Relaxed surfaces of SrLaMgNbO6 (Pc)

Miller indices refer to the conventional cell with roughly a = 5.6 Å, b = 5.7 Å, c = 9.8 Å, beta = 125.2°. A slab's termination, or an adsorbate's site, needn't be the most stable one. Unless it was free, the lattice is the bulk crystal's, which may come from another functional.

A (010) slab (4 La, 4 Mg, 4 Nb, 24 O and 4 Sr atoms), relaxed in r2SCAN:
40
Lattice="5.6261 0 0 -0.0007 7.9615 0 0 0 27.2042" pbc="T T F"
O 1.287 1.505 7.993
O 3.978 2.132 8.306
Nb 0.01 2.075 9.146
O 0.289 4.02 9.257
La 2.833 0.363 9.424
O 5.175 7.89 9.519
Sr 2.816 3.869 9.59
Mg 0.07 5.972 9.651
O 1.88 6.208 10.328
O 1.439 1.822 10.663
O 4.341 2.255 10.999
O 4.407 5.562 11.048
Sr 5.551 0.13 12.044
O 2.299 4.042 12.142
Nb 2.757 5.972 12.14
O 3.038 7.921 12.208
Mg 2.729 2.015 12.271
La 5.516 3.837 12.309
O 1.19 6.239 13.301
O 1.134 1.751 13.531
O 3.946 5.731 13.673
O 4.003 2.258 13.904
Mg 5.542 5.996 14.933
La 2.702 7.817 14.896
O 0.226 3.94 14.996
O 5.112 0.061 15.062
Nb 5.571 1.992 15.064
Sr 2.738 4.11 15.161
O 1.594 1.582 16.156
O 1.527 6.236 16.205
O 4.252 5.802 16.542
O 4.693 2.227 16.876
Mg 2.883 1.991 17.553
Sr 0.002 7.85 17.614
O 2.362 3.909 17.685
La 0.019 4.344 17.78
O 3.102 0.039 17.947
Nb 2.823 6.056 18.059
O 1.165 6.113 18.899
O 4.1 5.486 19.211

A (010) slab (4 La, 4 Mg, 4 Nb, 24 O and 4 Sr atoms), relaxed in r2SCAN:
40
Lattice="5.6261 0 0 -0.0007 7.9615 0 0 0 26.5738" pbc="T T F"
O 4.44 5.824 8.034
O 4.686 2.212 8.099
Sr 5.51 0.068 8.797
O 2.341 4.051 8.791
Mg 2.947 2.048 9.052
La 5.579 3.893 9.089
Nb 2.917 5.893 9.134
O 2.935 7.893 9.065
O 1.152 6.205 10.079
O 1.144 1.75 10.273
O 3.871 5.681 10.708
O 3.951 2.213 10.786
La 2.693 0.05 11.629
O 0.28 3.93 11.765
Mg 5.618 5.959 11.825
O 5.143 0.034 11.9
Nb 5.582 2.02 11.87
Sr 2.774 3.94 12.148
O 1.564 1.667 13.012
O 1.672 6.272 13.026
O 4.485 2.291 13.547
O 4.376 5.647 13.562
Sr 5.587 7.921 14.425
Mg 2.805 1.979 14.749
O 2.33 4.015 14.674
Nb 2.769 6.001 14.704
O 3.093 7.91 14.809
La 5.506 4.031 14.944
O 1.137 6.193 15.787
O 1.058 1.701 15.866
O 3.957 5.731 16.301
O 3.966 2.224 16.495
Nb 0.104 1.913 17.44
O 0.122 3.912 17.508
Mg 0.134 6.029 17.522
La 2.766 7.874 17.485
O 5.154 0.071 17.783
Sr 2.696 4.049 17.776
O 1.627 1.843 18.539
O 1.873 6.193 18.475

A (10-1) slab (4 La, 4 Mg, 4 Nb, 24 O and 4 Sr atoms), relaxed in r2SCAN with the first 16 atoms held:
40
Lattice="5.6676 0 0 0 7.9615 0 0 0 26.5862" pbc="T T F"
O 1.332 3.937 11.393
La 4.044 7.945 11.815
Nb 1.4 1.986 11.858
Sr 4.399 3.979 11.886
Mg 1.405 5.969 11.855
O 1.526 0.051 12.214
O 2.948 2.294 13.077
O 3.034 5.706 13.14
O 0.246 2.322 13.446
O 0.201 5.644 13.531
O 4.335 7.918 14.206
La 1.623 3.965 14.628
Mg 4.262 1.989 14.668
Nb 4.268 5.967 14.671
Sr 1.268 7.96 14.699
O 4.142 4.032 15.027
O 0.576 2.191 8.142
O 0.392 5.857 8.12
O 4.122 7.867 8.584
Sr 1.503 0.073 8.819
Mg 4.495 1.955 9.046
La 1.553 3.91 8.983
O 4.033 4.1 9.002
Nb 4.455 6.05 9.105
O 2.738 6.231 10.206
O 2.667 1.773 10.302
O 5.392 6.237 10.721
O 5.419 1.684 10.803
O 2.56 1.76 15.819
O 2.665 6.225 15.784
O 5.479 6.197 16.255
O 5.497 1.824 16.381
Nb 1.596 1.942 17.402
O 1.338 3.911 17.364
Sr 4.35 4.034 17.535
Mg 1.656 6.024 17.483
La 4.326 7.857 17.72
O 1.146 0.111 17.943
O 3.159 1.99 18.456
O 3.402 6.065 18.459

A (111) slab (8 La, 8 Mg, 8 Nb, 48 O and 8 Sr atoms), relaxed in r2SCAN with the first 32 atoms held:
80
Lattice="7.9859 0 0 -0.0591 11.276 0 0 0 26.6061" pbc="T T F"
O 0.991 4.899 11.539
La 0.944 2.217 11.752
Sr 4.928 2.164 11.827
Mg 3.052 4.918 11.891
Nb 7.022 4.929 11.876
O 0.97 10.097 11.89
Nb 7.018 10.55 11.894
Mg 3.006 10.568 11.88
La 1.207 7.65 11.958
Sr 5.109 7.653 11.975
O 5.059 10.927 11.953
O 5.085 4.944 12.337
O 7.302 6.574 12.992
O 7.452 0.851 13.076
O 2.726 3.245 13.1
O 3.257 8.923 13.148
O 7.262 3.761 13.476
O 2.714 6.24 13.458
O 6.717 9.413 13.502
O 2.898 0.494 13.566
O 5.013 2.071 14.358
Sr 0.905 10.612 14.646
La 4.907 10.666 14.572
Nb 3.059 2.101 14.695
Mg 7.074 2.09 14.711
O 4.993 7.269 14.709
Nb 3.054 7.722 14.713
Mg 7.028 7.74 14.699
Sr 1.146 4.825 14.794
La 5.229 4.822 14.777
O 1.095 8.099 14.772
O 1.121 2.116 15.156
O 2.976 0.348 8.039
O 6.842 3.961 8.027
O 2.945 5.993 8.034
O 6.914 9.625 8.094
O 4.962 7.647 8.799
La 5.119 4.853 8.887
O 5.016 1.821 9.03
Sr 0.926 4.873 8.966
La 5.19 10.465 9.021
Nb 3.037 1.825 9.142
O 1.145 2.34 9.092
Mg 7.024 2.26 9.072
Mg 6.98 7.892 9.13
Sr 0.993 10.36 9.084
Nb 3.082 7.488 9.155
O 1.077 7.72 9.292
O 3.196 9.346 9.999
O 3.347 3.669 10.087
O 6.764 6.068 10.24
O 7.272 0.477 10.285
O 2.82 0.949 10.772
O 6.88 3.304 10.786
O 3.195 6.594 10.78
O 6.739 9.001 10.758
O 3.313 3.77 15.738
O 6.817 0.407 15.773
O 7.202 6.075 15.815
O 3.395 9.341 15.801
O 3.306 0.935 16.313
O 2.827 6.575 16.346
O 6.771 3.409 16.381
O 6.921 8.97 16.574
O 0.978 10.605 17.345
Nb 7.064 5.187 17.444
Nb 6.944 10.807 17.41
O 0.954 4.657 17.529
Mg 3.077 4.747 17.498
La 1.097 7.961 17.49
Mg 3.08 10.417 17.471
La 1.231 2.146 17.608
O 5.103 5.13 17.586
Sr 4.91 7.827 17.636
Sr 5.03 2.167 17.697
O 5.099 10.604 17.828
O 7.227 1.064 18.499
O 2.986 3.017 18.51
O 7.214 6.69 18.529
O 2.827 8.716 18.484

A (11-3) slab (8 La, 8 Mg, 8 Nb, 48 O and 8 Sr atoms), relaxed in r2SCAN with the first 32 atoms held:
80
Lattice="7.9859 0 0 0.0581 11.2767 0 0 0 26.6681" pbc="T T F"
O 1.096 0.76 11.595
La 0.945 3.38 11.848
Sr 4.928 3.455 11.902
O 1.121 6.784 11.939
Nb 3.055 0.702 11.972
Mg 7.029 0.688 11.954
O 5.013 5.986 11.986
Nb 3.059 6.323 11.955
Mg 7.075 6.339 11.966
Sr 5.168 9.242 12.05
La 1.266 9.224 12.053
O 4.994 0.7 12.425
O 2.755 2.314 13.104
O 3.299 7.927 13.118
O 7.361 10.261 13.126
O 7.452 4.708 13.21
O 2.773 10.729 13.458
O 7.28 1.962 13.595
O 2.898 5.199 13.566
O 6.749 7.552 13.635
O 5.119 3.588 14.414
La 4.967 6.208 14.667
Sr 0.964 6.283 14.721
Mg 3.065 3.516 14.773
Nb 7.077 3.53 14.791
O 1.05 8.814 14.805
Mg 3.111 9.166 14.785
Nb 7.082 9.151 14.774
O 5.144 9.611 14.758
Sr 1.147 0.793 14.869
La 5.23 0.775 14.872
O 1.03 3.528 15.244
O 6.901 1.772 8.078
O 3.137 10.998 8.119
O 3.205 5.432 8.184
O 7.107 7.408 8.167
O 5.148 9.149 8.924
La 4.886 0.488 8.958
Sr 1.05 0.588 9.05
O 5.124 3.693 9.09
La 5.004 6.234 9.069
Sr 1.189 6.311 9.141
O 1.013 3.267 9.188
Nb 7.009 3.253 9.21
Mg 3.044 3.693 9.167
Mg 3.108 9.288 9.185
Nb 7.054 8.907 9.289
O 1.041 9.161 9.353
O 7.202 5.083 10.139
O 6.895 10.779 10.124
O 3.261 7.463 10.304
O 3.367 1.862 10.356
O 6.882 2.358 10.838
O 2.772 4.687 10.897
O 6.918 8.017 10.888
O 3.265 10.36 10.872
O 6.809 5.189 15.828
O 7.267 10.82 15.832
O 3.297 1.837 15.87
O 3.396 7.525 15.902
O 6.75 2.322 16.339
O 6.929 8.035 16.431
O 3.225 4.773 16.609
O 2.884 10.407 16.652
O 1.164 6.405 17.444
Nb 3.096 0.964 17.512
Mg 7.061 6.194 17.546
Nb 3.165 6.61 17.508
O 4.987 0.525 17.635
Mg 7.091 0.543 17.574
O 1.105 1.045 17.562
La 0.962 9.163 17.577
La 1.091 3.646 17.683
Sr 5.142 9.263 17.727
Sr 5.181 3.704 17.805
O 5.027 6.337 17.911
O 3.143 2.455 18.641
O 7.319 4.473 18.558
O 2.973 8.113 18.608
O 7.309 10.103 18.566

A (001) slab (12 La, 12 Mg, 12 Nb, 72 O and 12 Sr atoms), relaxed in r2SCAN with the first 48 atoms held:
120
Lattice="5.6261 0 0 0 17.0027 0 0 0 31.6579" pbc="T T F"
O 1.637 5.467 13.508
O 1.637 11.134 13.508
O 1.637 16.802 13.508
O 1.247 2.633 13.57
O 1.247 8.301 13.57
O 1.247 13.969 13.57
Nb 2.777 1.4 13.83
Mg 5.588 4.262 13.833
Nb 2.777 7.067 13.83
Mg 5.588 9.93 13.833
Nb 2.777 12.735 13.83
Mg 5.588 15.598 13.833
O 3.997 2.948 14.139
O 3.997 8.616 14.139
O 3.997 14.283 14.139
O 4.366 0.246 14.167
O 4.366 5.913 14.167
O 4.366 11.581 14.167
O 2.313 1.332 15.781
La 5.548 1.623 15.809
Sr 2.806 4.399 15.824
O 2.313 7 15.781
La 5.548 7.291 15.809
Sr 2.806 10.067 15.824
O 2.313 12.667 15.781
La 5.548 12.958 15.809
Sr 2.806 15.735 15.824
O 0.32 4.142 15.876
O 0.32 9.81 15.876
O 0.32 15.477 15.876
O 4.451 0.201 17.488
O 4.451 5.868 17.488
O 4.451 11.536 17.488
O 4.06 3.034 17.551
O 4.06 8.702 17.551
O 4.06 14.369 17.551
Mg 2.775 1.405 17.814
Nb 5.591 4.268 17.811
Mg 2.775 7.073 17.814
Nb 5.591 9.936 17.811
Mg 2.775 12.74 17.814
Nb 5.591 15.603 17.811
O 1.185 2.719 18.119
O 1.553 5.422 18.147
O 1.185 8.387 18.119
O 1.553 11.089 18.147
O 1.185 14.054 18.119
O 1.553 16.757 18.147
O 2.357 1.684 7.785
O 0.209 3.936 7.892
Sr 2.728 3.997 8.073
La 0.232 1.532 8.164
O 4.452 16.948 9.308
O 4.055 5.54 9.561
Mg 2.881 1.256 9.749
O 4.29 2.755 9.729
O 4.221 8.502 9.691
O 4.254 11.29 9.725
Nb 5.53 4.36 9.771
O 4.124 14.226 9.766
Mg 2.79 7.104 9.948
Mg 2.783 12.676 9.934
Nb 5.47 9.873 9.997
Nb 5.477 15.475 10.017
O 1.387 2.864 10.139
O 1.39 5.571 10.06
O 1.378 16.881 10.067
O 1.341 8.515 10.197
O 1.389 11.189 10.193
O 1.294 14.17 10.19
La 2.67 9.803 11.707
Sr 0.007 1.432 11.787
La 2.747 4.103 11.762
O 5.161 4.312 11.788
Sr 5.622 6.99 11.799
Sr 5.605 12.594 11.768
La 2.645 15.455 11.782
O 5.121 15.72 11.84
O 3.129 1.384 11.894
O 3.136 7.115 11.912
O 5.17 9.908 11.86
O 3.115 12.834 11.92
O 5.12 10.006 19.747
Sr 5.616 12.623 19.745
Sr 0.057 1.27 19.827
O 3.171 1.266 19.83
La 2.732 4.153 19.816
O 5.13 4.391 19.76
Sr 5.623 6.964 19.806
La 2.734 9.615 19.782
O 3.104 12.879 19.824
La 2.728 15.426 19.789
O 5.113 15.722 19.795
O 3.099 7.064 19.917
O 1.351 2.703 21.447
O 1.628 11.134 21.494
O 1.557 5.525 21.619
O 1.25 8.325 21.56
O 1.235 13.954 21.584
Nb 2.863 1.443 21.656
Mg 5.575 4.177 21.702
Mg 5.569 9.971 21.726
Nb 2.815 12.725 21.73
O 1.517 16.869 21.65
O 4.014 2.932 21.843
Nb 2.844 6.933 21.911
O 4.019 8.626 21.956
O 4.374 11.577 22.017
O 3.96 14.3 21.999
Mg 5.48 15.71 21.969
O 4.448 5.913 22.218
O 4.048 0.171 22.439
Sr 2.705 10.001 23.536
La 0.068 7.593 23.558
La 0.057 12.94 23.583
Sr 2.594 15.519 23.583
O 2.431 12.656 23.74
O 2.42 7.386 23.778
O 0.185 9.771 23.87
O 0.211 15.039 23.962
